Relaxed structures from a DFT study of the fcc Ir(111) / 6 atomic planes of rock-salt TiN(001) / fcc Ir(111) junction

They can include metastable forms and reference structures, such as a clean host or a free molecule. Learned potentials proposed many of the starting structures, and made any amorphous part.

One of the parted halves (Ir80N66Ti66), relaxed in r2SCAN with the first 32 atoms held:
212
Lattice="9.6897 0 0 2.9572 10.4357 0 0 0 47" pbc="T T F"
Ir 4.089 0.236 6.5
Ir 6.696 0.888 6.5
Ir 9.303 1.54 6.5
Ir 2.221 2.192 6.5
Ir 4.828 2.844 6.5
Ir 7.435 3.497 6.5
Ir 10.043 4.149 6.5
Ir 2.96 4.801 6.5
Ir 5.568 5.453 6.5
Ir 8.175 6.106 6.5
Ir 10.782 6.758 6.5
Ir 3.7 7.41 6.5
Ir 6.307 8.062 6.5
Ir 8.914 8.715 6.5
Ir 11.521 9.367 6.5
Ir 4.439 10.019 6.5
Ir 8.19 0.449 8.727
Ir 1.107 1.102 8.727
Ir 3.715 1.754 8.727
Ir 6.322 2.406 8.727
Ir 8.929 3.058 8.727
Ir 1.847 3.71 8.727
Ir 4.454 4.363 8.727
Ir 7.061 5.015 8.727
Ir 9.669 5.667 8.727
Ir 2.586 6.319 8.727
Ir 5.193 6.972 8.727
Ir 7.801 7.624 8.727
Ir 10.408 8.276 8.727
Ir 3.325 8.928 8.727
Ir 5.933 9.581 8.727
Ir 8.54 10.233 8.727
Ir 9.681 0.004 10.901
Ir 2.598 0.661 10.9
Ir 5.209 1.317 10.904
Ir 7.82 1.98 10.919
Ir 10.428 2.64 10.927
Ir 3.348 3.295 10.929
Ir 5.956 3.945 10.935
Ir 8.56 4.596 10.943
Ir 4.819 8.474 10.945
Ir 7.424 9.126 10.921
Ir 10.033 9.784 10.907
Ir 11.165 5.243 10.952
Ir 4.081 5.889 10.966
Ir 6.683 6.526 10.97
Ir 9.295 7.174 10.963
Ir 2.216 7.823 10.96
Ir 4.086 0.23 13.096
Ir 6.699 0.872 13.095
Ir 9.318 1.527 13.096
Ir 2.245 2.187 13.098
Ir 4.86 2.837 13.105
Ir 8.925 8.7 13.12
Ir 11.528 9.354 13.115
Ir 4.437 10.012 13.107
Ir 7.457 3.492 13.15
Ir 10.047 4.149 13.174
Ir 2.963 4.803 13.192
Ir 5.574 5.447 13.243
Ir 6.314 8.052 13.163
Ir 8.176 6.071 13.28
Ir 10.791 6.726 13.275
Ir 3.718 7.391 13.27
Ir 8.186 0.437 15.316
Ir 1.115 1.122 15.315
Ir 3.717 1.789 15.312
Ir 6.308 2.384 15.318
Ir 8.925 3.016 15.344
Ir 3.325 9.007 15.347
Ir 5.945 9.637 15.324
Ir 8.535 10.214 15.318
Ir 1.85 3.688 15.359
Ir 4.452 4.356 15.387
Ir 7.79 7.672 15.365
Ir 10.395 8.339 15.352
Ir 7.023 4.981 15.672
Ir 9.645 5.685 15.708
Ir 2.594 6.357 15.711
Ir 5.215 7.057 15.675
Ti 9.504 0.797 17.606
Ti 2.613 1.744 17.64
Ti 9.665 10.282 17.641
Ti 5.485 2.641 17.707
Ti 7.632 6.529 17.75
Ti 6.798 9.386 17.706
Ti 8.487 3.586 17.773
Ti 1.758 4.546 17.781
N 6.639 4.598 17.83
Ti 4.664 5.495 17.751
N 5.646 7.418 17.829
Ti 10.527 7.476 17.773
Ti 3.793 8.439 17.779
N 9.545 5.544 17.859
N 2.741 6.467 17.859
N 4.659 0.795 18.04
N 3.647 3.608 18.038
N 8.64 8.412 18.047
N 7.58 1.738 18.057
N 0.761 2.674 18.068
N 11.519 9.347 18.071
N 4.696 10.285 18.058
N 4.686 5.535 19.937
N 7.599 6.49 19.937
Ti 4.664 0.797 20.011
N 9.507 0.795 20.048
N 2.721 1.737 20.027
Ti 7.553 1.738 19.997
Ti 0.77 2.68 20.012
N 5.633 2.694 19.978
Ti 3.693 3.629 20.011
N 8.541 3.642 19.976
N 1.76 4.588 19.976
Ti 6.61 4.591 19.993
Ti 9.526 5.544 20.005
Ti 2.759 6.481 20.003
Ti 5.673 7.435 19.99
N 10.524 7.436 19.98
N 3.744 8.383 19.978
Ti 8.589 8.399 20.008
N 6.65 9.331 19.979
Ti 11.511 9.347 20.011
Ti 4.732 10.289 19.995
N 9.562 10.289 20.028
N 4.663 0.796 22.146
N 7.572 1.745 22.148
Ti 5.633 2.694 22.131
N 3.705 3.64 22.136
Ti 8.545 3.644 22.117
Ti 1.775 4.59 22.114
N 6.618 4.592 22.095
Ti 4.69 5.536 22.094
N 9.53 5.541 22.099
N 2.754 6.487 22.098
Ti 7.596 6.492 22.093
N 5.667 7.435 22.094
Ti 10.509 7.438 22.116
Ti 3.737 8.384 22.117
N 8.58 8.388 22.138
Ti 6.649 9.335 22.133
N 4.711 10.283 22.149
Ti 9.51 0.797 22.165
Ti 2.724 1.742 22.157
N 0.793 2.692 22.151
N 11.491 9.335 22.151
Ti 9.56 10.287 22.158
Ti 4.664 0.797 24.242
N 9.509 0.797 24.24
N 2.729 1.746 24.237
Ti 7.573 1.754 24.249
Ti 0.794 2.702 24.245
N 5.642 2.697 24.226
N 8.552 3.646 24.221
Ti 3.709 3.651 24.234
N 1.774 4.593 24.219
Ti 6.621 4.597 24.213
N 4.687 5.541 24.208
Ti 9.531 5.541 24.212
Ti 2.755 6.487 24.213
N 7.598 6.489 24.207
Ti 5.664 7.432 24.213
N 10.511 7.436 24.219
N 3.733 8.384 24.22
Ti 8.575 8.379 24.235
N 6.643 9.332 24.226
Ti 11.49 9.328 24.246
N 9.555 10.283 24.237
Ti 4.711 10.276 24.25
Ti 9.509 0.798 26.326
Ti 2.734 1.747 26.326
Ti 5.644 2.701 26.327
N 3.71 3.646 26.347
Ti 8.553 3.65 26.328
Ti 1.776 4.597 26.326
N 6.62 4.595 26.332
Ti 4.689 5.543 26.322
N 9.531 5.542 26.332
N 2.754 6.489 26.332
Ti 7.596 6.487 26.322
N 5.665 7.436 26.332
Ti 10.51 7.433 26.324
Ti 3.734 8.38 26.326
N 8.576 8.385 26.348
Ti 6.641 9.331 26.325
Ti 9.551 10.284 26.325
N 4.664 0.798 26.355
N 7.576 1.748 26.357
N 0.798 2.697 26.355
N 11.488 9.334 26.356
N 4.71 10.283 26.357
Ti 4.664 0.799 28.33
Ti 7.576 1.75 28.33
Ti 0.799 2.7 28.329
Ti 3.71 3.648 28.325
Ti 6.621 4.596 28.32
Ti 9.532 5.542 28.32
Ti 2.755 6.49 28.32
Ti 5.664 7.436 28.32
Ti 8.574 8.384 28.325
Ti 11.486 9.332 28.329
Ti 4.71 10.281 28.329
N 9.509 0.798 28.485
N 2.733 1.747 28.483
N 5.644 2.696 28.481
N 8.555 3.646 28.481
N 1.776 4.593 28.479
N 4.687 5.541 28.476
N 7.598 6.49 28.476
N 10.509 7.438 28.478
N 3.731 8.385 28.481
N 6.642 9.334 28.48
N 9.553 10.284 28.483

One of the parted halves (Ir80), relaxed in r2SCAN with the first 32 atoms held:
80
Lattice="9.6897 0 0 2.9572 10.4357 0 0 0 47" pbc="T T F"
Ir 9.343 0.633 37.639
Ir 2.261 1.285 37.639
Ir 4.868 1.937 37.639
Ir 7.475 2.589 37.639
Ir 10.083 3.242 37.639
Ir 3 3.894 37.639
Ir 5.607 4.546 37.639
Ir 8.215 5.198 37.639
Ir 10.822 5.851 37.639
Ir 3.739 6.503 37.639
Ir 6.347 7.155 37.639
Ir 8.954 7.807 37.639
Ir 11.561 8.46 37.639
Ir 4.479 9.112 37.639
Ir 7.086 9.764 37.639
Ir 9.693 10.416 37.639
Ir 5.242 0.419 39.866
Ir 7.85 1.071 39.866
Ir 0.767 1.723 39.866
Ir 3.374 2.376 39.866
Ir 5.982 3.028 39.866
Ir 8.589 3.68 39.866
Ir 1.506 4.332 39.866
Ir 4.114 4.985 39.866
Ir 6.721 5.637 39.866
Ir 9.328 6.289 39.866
Ir 2.246 6.941 39.866
Ir 4.853 7.594 39.866
Ir 7.46 8.246 39.866
Ir 10.067 8.898 39.866
Ir 2.985 9.55 39.866
Ir 5.592 10.202 39.866
Ir 9.349 0.623 31.019
Ir 2.266 1.275 31.019
Ir 4.873 1.927 31.018
Ir 7.481 2.58 31.018
Ir 10.088 3.232 31.018
Ir 3.005 3.884 31.018
Ir 5.613 4.537 31.018
Ir 8.22 5.189 31.018
Ir 10.827 5.841 31.018
Ir 3.745 6.493 31.018
Ir 6.352 7.145 31.019
Ir 8.959 7.798 31.019
Ir 11.566 8.45 31.019
Ir 4.484 9.102 31.019
Ir 7.091 9.754 31.019
Ir 9.698 10.406 31.019
Ir 5.247 0.409 33.199
Ir 7.854 1.062 33.2
Ir 0.772 1.714 33.199
Ir 3.379 2.366 33.199
Ir 5.986 3.018 33.199
Ir 8.593 3.671 33.199
Ir 1.511 4.323 33.2
Ir 4.118 4.975 33.199
Ir 6.725 5.627 33.2
Ir 9.332 6.279 33.199
Ir 2.25 6.932 33.199
Ir 4.857 7.584 33.2
Ir 7.465 8.236 33.2
Ir 10.072 8.888 33.2
Ir 2.989 9.541 33.2
Ir 5.597 10.193 33.2
Ir 1.147 0.195 35.423
Ir 3.754 0.847 35.423
Ir 6.361 1.499 35.423
Ir 8.968 2.152 35.423
Ir 1.886 2.804 35.423
Ir 4.493 3.456 35.423
Ir 7.1 4.108 35.423
Ir 9.708 4.76 35.423
Ir 2.625 5.413 35.423
Ir 5.232 6.065 35.423
Ir 7.84 6.717 35.423
Ir 10.447 7.369 35.423
Ir 3.364 8.021 35.423
Ir 5.972 8.674 35.423
Ir 8.579 9.326 35.423
Ir 11.186 9.978 35.424
